Relaxed surfaces of ZnCdTe2 (Pna21)

Miller indices refer to the conventional cell with roughly a = 7.6 Å, b = 8.8 Å, c = 7.2 Å. A slab's termination, or an adsorbate's site, needn't be the most stable one. Unless it was free, the lattice is the bulk crystal's, which may come from another functional.

A (010) slab (8 Cd, 16 Te and 8 Zn atoms), relaxed in r2SCAN+rVV10:
32
Lattice="7.307 0 0 0 7.6723 0 0 0 30.1482" pbc="T T F"
Te 2.647 0.423 6.999
Te 6.531 3.231 7.187
Zn 0.302 0.997 7.855
Cd 3.917 2.704 7.865
Zn 7.247 4.397 9.412
Te 6.434 6.946 9.417
Cd 3.583 7.055 9.425
Te 2.597 4.403 9.641
Te 6.246 3.295 11.605
Cd 7.256 0.661 11.75
Te 2.781 0.718 11.808
Zn 3.601 3.234 11.78
Cd 7.268 4.499 13.935
Te 2.782 4.559 13.895
Zn 3.606 7.065 13.934
Te 6.244 7.122 14.075
Te 2.59 0.55 16.073
Zn 7.259 0.608 16.215
Cd 3.615 3.173 16.213
Te 6.436 3.113 16.253
Te 6.434 6.954 18.34
Zn 7.255 4.438 18.369
Cd 3.603 7.012 18.399
Te 2.592 4.378 18.543
Te 6.25 3.27 20.508
Cd 7.237 0.618 20.723
Te 2.781 0.727 20.731
Zn 3.594 3.275 20.736
Cd 0.263 4.968 22.284
Zn 3.955 6.675 22.293
Te 2.878 4.441 22.961
Te 6.3 7.25 23.149

A (210) slab (24 Cd, 48 Te and 24 Zn atoms), relaxed in r2SCAN+rVV10:
96
Lattice="7.307 0 0 0 38.7666 0 0 0 25.324" pbc="T T F"
Te 6.5 0.052 7.037
Te 2.835 3.138 7.467
Te 6.538 27.215 7.794
Cd 3.954 0.651 7.867
Te 6.495 7.883 7.873
Cd 0.279 2.337 8.095
Te 2.641 29.998 8.067
Te 2.617 10.658 8.181
Cd 3.962 27.649 8.633
Cd 3.911 8.29 8.741
Te 6.302 34.966 8.733
Zn 0.294 29.297 8.823
Zn 0.271 9.951 8.927
Te 6.253 15.538 8.864
Te 2.608 17.999 9.03
Te 2.53 37.402 9.215
Zn 7.097 37.421 9.18
Te 6.31 22.986 9.587
Zn 3.938 35.264 9.577
Zn 3.853 15.87 9.721
Zn 0.205 17.559 9.827
Zn 3.55 3.826 9.88
Te 6.217 3.814 10.027
Cd 7.119 25.631 10.056
Cd 7.223 6.474 10.18
Te 2.716 25.672 10.206
Te 2.751 6.326 10.362
Zn 3.961 23.404 10.433
Cd 3.576 30.812 10.576
Te 6.426 30.759 10.636
Cd 3.54 11.412 10.714
Te 6.399 11.342 10.791
Cd 7.205 33.512 10.926
Cd 7.214 14.073 11.035
Te 2.748 33.509 11.062
Te 2.751 14.095 11.268
Cd 3.577 19.015 11.45
Te 6.376 38.541 11.495
Te 6.425 19.148 11.569
Zn 7.212 21.724 11.669
Cd 3.536 38.495 11.653
Te 2.584 21.673 11.77
Zn 7.21 2.27 11.912
Te 2.558 2.364 11.863
Zn 3.56 26.763 12.472
Te 6.219 26.845 12.468
Zn 3.561 7.373 12.645
Te 6.222 7.47 12.636
Te 2.568 29.197 12.688
Zn 7.215 29.294 12.679
Te 2.566 9.822 12.856
Zn 7.213 9.904 12.852
Zn 3.556 34.398 13.412
Te 6.211 34.303 13.461
Te 6.238 14.994 13.554
Zn 3.558 14.943 13.655
Cd 7.189 36.939 13.671
Te 2.772 17.519 13.755
Te 2.723 36.892 13.829
Cd 7.231 17.653 13.874
Te 6.404 22.572 14.056
Te 6.402 3.158 14.262
Cd 3.56 22.594 14.289
Cd 3.551 3.155 14.398
Te 2.745 25.325 14.533
Cd 7.193 25.255 14.61
Te 2.772 5.908 14.688
Cd 7.23 5.855 14.748
Zn 0.307 13.263 14.891
Te 6.405 30.341 14.962
Te 6.37 10.995 15.118
Cd 3.569 30.194 15.144
Cd 3.465 11.036 15.267
Te 2.563 32.853 15.297
Zn 7.203 32.841 15.444
Zn 3.859 19.108 15.497
Zn 0.2 20.797 15.603
Zn 0.285 1.403 15.747
Te 2.656 13.681 15.737
Zn 3.443 38.013 16.144
Te 6.184 38.031 16.109
Te 6.262 18.668 16.294
Zn 3.924 26.716 16.397
Zn 3.947 7.37 16.501
Te 2.6 21.129 16.46
Te 2.649 1.701 16.591
Cd 0.258 28.377 16.583
Cd 0.308 9.018 16.691
Te 6.271 26.01 17.143
Cd 3.933 34.33 17.228
Te 6.295 6.669 17.257
Te 2.884 9.452 17.53
Te 2.842 28.784 17.451
Cd 0.301 36.016 17.457
Te 6.488 33.529 17.857
Te 2.846 36.615 18.287
